Relaxed point defects in FeCo8 (I4/mmm)

Each is one defect in a periodic cell, named by the atoms that it adds and removes. Nearby atoms may have rearranged, and its site needn't be the most stable one. Unless it was free, the lattice is the bulk crystal's, which may come from another functional.

Os in place of one Fe atom (Co64Fe7Os, net moment 137.7 μB), relaxed in r2SCAN:
72
Lattice="7.4824 0 -7.0456 0 -7.4824 -7.0456 -7.4824 0 -7.0456" pbc="T T T"
Co -2.519 -7.48 -17.615
Fe 0.004 -7.48 -17.618
Co 2.526 -7.48 -17.614
Co 0.003 -4.958 -17.614
Co -3.732 -6.259 -15.852
Co 3.739 -6.259 -15.852
Co -1.26 -6.217 -15.857
Co 1.267 -6.217 -15.857
Co -1.218 -3.745 -15.852
Co 1.225 -3.745 -15.852
Os -7.479 -7.48 -14.09
Co -4.936 -7.481 -14.09
Co -2.504 -7.481 -14.09
Fe 0.004 -7.48 -14.091
Co 2.511 -7.48 -14.09
Co 4.943 -7.48 -14.09
Co -4.992 -4.994 -14.09
Co -2.465 -5.013 -14.09
Co 0.003 -4.973 -14.09
Co 2.472 -5.012 -14.09
Co -2.483 -2.485 -14.09
Co 0.004 -2.541 -14.09
Co -3.732 -6.259 -12.328
Co 3.739 -6.259 -12.328
Co -6.197 -6.199 -12.314
Co -1.26 -6.217 -12.324
Co 1.267 -6.217 -12.324
Co 6.204 -6.199 -12.314
Fe -3.738 -3.74 -12.328
Co -1.218 -3.745 -12.328
Co 1.225 -3.745 -12.328
Fe 3.745 -3.739 -12.328
Co -1.278 -1.28 -12.314
Co 1.285 -1.28 -12.314
Co -2.518 -7.48 -10.565
Fe 0.004 -7.48 -10.562
Co 2.525 -7.48 -10.566
Co -4.999 -5.001 -10.561
Co -2.476 -5.001 -10.573
Co 0.003 -4.959 -10.566
Co 2.483 -5.001 -10.573
Co 5.006 -5.001 -10.561
Co -4.999 -2.478 -10.573
Co -2.477 -2.478 -10.562
Co 0.003 -2.52 -10.569
Co 2.483 -2.478 -10.561
Co 5.006 -2.478 -10.573
Co -1.278 -6.199 -8.82
Co 1.285 -6.199 -8.82
Fe -3.738 -3.739 -8.806
Co -1.218 -3.734 -8.806
Co 1.225 -3.734 -8.806
Fe 3.744 -3.74 -8.806
Co -6.197 -1.279 -8.82
Co -1.26 -1.262 -8.811
Co 1.267 -1.262 -8.811
Co 6.205 -1.279 -8.82
Co -3.732 -1.22 -8.807
Co 3.739 -1.22 -8.806
Co -2.483 -4.994 -7.044
Co 0.003 -4.937 -7.044
Co -4.992 -2.485 -7.044
Co -2.465 -2.466 -7.045
Co 0.003 -2.506 -7.045
Co 2.471 -2.466 -7.045
Co -1.218 -3.733 -5.282
Co 1.225 -3.734 -5.282
Co -1.26 -1.262 -5.278
Co 1.267 -1.262 -5.278
Co -3.732 -1.22 -5.282
Co 3.739 -1.22 -5.283
Co 0.003 -2.52 -3.52

Os in place of one Co atom (Co63Fe8Os, net moment 138.6 μB), relaxed in r2SCAN:
72
Lattice="7.4824 0 -7.0456 0 -7.4824 -7.0456 -7.4824 0 -7.0456" pbc="T T T"
Co -0.001 -4.959 -17.615
Co -3.715 -6.282 -15.875
Co 3.74 -6.255 -15.859
Co -1.255 -6.215 -15.855
Co 1.274 -6.21 -15.86
Co -1.206 -3.742 -15.851
Co 1.229 -3.744 -15.859
Fe -7.479 -7.481 -14.09
Fe 0.006 -7.478 -14.09
Co 2.521 -7.465 -14.09
Co 4.962 -7.476 -14.09
Os -4.995 -4.997 -14.09
Co -2.428 -5.005 -14.09
Co 0.019 -4.963 -14.09
Co 2.479 -5.005 -14.09
Co 4.995 -5.003 -14.09
Co -2.473 -2.474 -14.09
Co 0.008 -2.522 -14.09
Co 2.481 -2.489 -14.09
Co -3.715 -6.282 -12.305
Co 3.74 -6.255 -12.321
Co -6.24 -6.241 -12.302
Co -1.254 -6.215 -12.325
Co 1.274 -6.21 -12.32
Co 6.211 -6.212 -12.329
Fe -3.707 -3.709 -12.289
Co -1.206 -3.741 -12.329
Co 1.229 -3.744 -12.321
Fe 3.74 -3.744 -12.314
Co -1.264 -1.265 -12.334
Co 1.272 -1.273 -12.329
Co -5.003 -5.005 -10.58
Co -2.465 -5.012 -10.569
Co -0.001 -4.959 -10.565
Co 2.479 -5.005 -10.554
Co 5.018 -5.012 -10.565
Co -5.01 -2.466 -10.569
Co -2.468 -2.47 -10.566
Co -0.003 -2.515 -10.572
Co 2.472 -2.467 -10.565
Co 5.014 -2.47 -10.568
Co -2.513 -0.005 -10.572
Fe -0.002 -0.003 -10.566
Co 2.525 -0.002 -10.57
Co -1.271 -6.212 -8.806
Co 1.243 -6.241 -8.833
Fe -3.743 -3.744 -8.821
Co -1.227 -3.737 -8.81
Co 1.202 -3.717 -8.829
Fe 3.775 -3.708 -8.845
Co -6.211 -1.273 -8.806
Co -1.263 -1.264 -8.802
Co 1.269 -1.256 -8.81
Co 6.218 -1.265 -8.8
Co -3.736 -1.229 -8.81
Co 3.742 -1.208 -8.806
Co -0.044 -4.957 -7.044
Co -2.475 -2.476 -7.044
Co 0 -2.514 -7.044
Co 2.478 -2.429 -7.044
Co -4.955 -0.045 -7.044
Co -2.512 -0.001 -7.044
Co -1.227 -3.737 -5.279
Co 1.202 -3.717 -5.26
Co -1.263 -1.265 -5.287
Co 1.268 -1.256 -5.279
Co -3.736 -1.229 -5.279
Co 3.742 -1.208 -5.283
Co -0.003 -2.515 -3.517
Co -2.513 -0.005 -3.517
Fe -0.002 -0.003 -3.522
Co 2.525 -0.002 -3.519
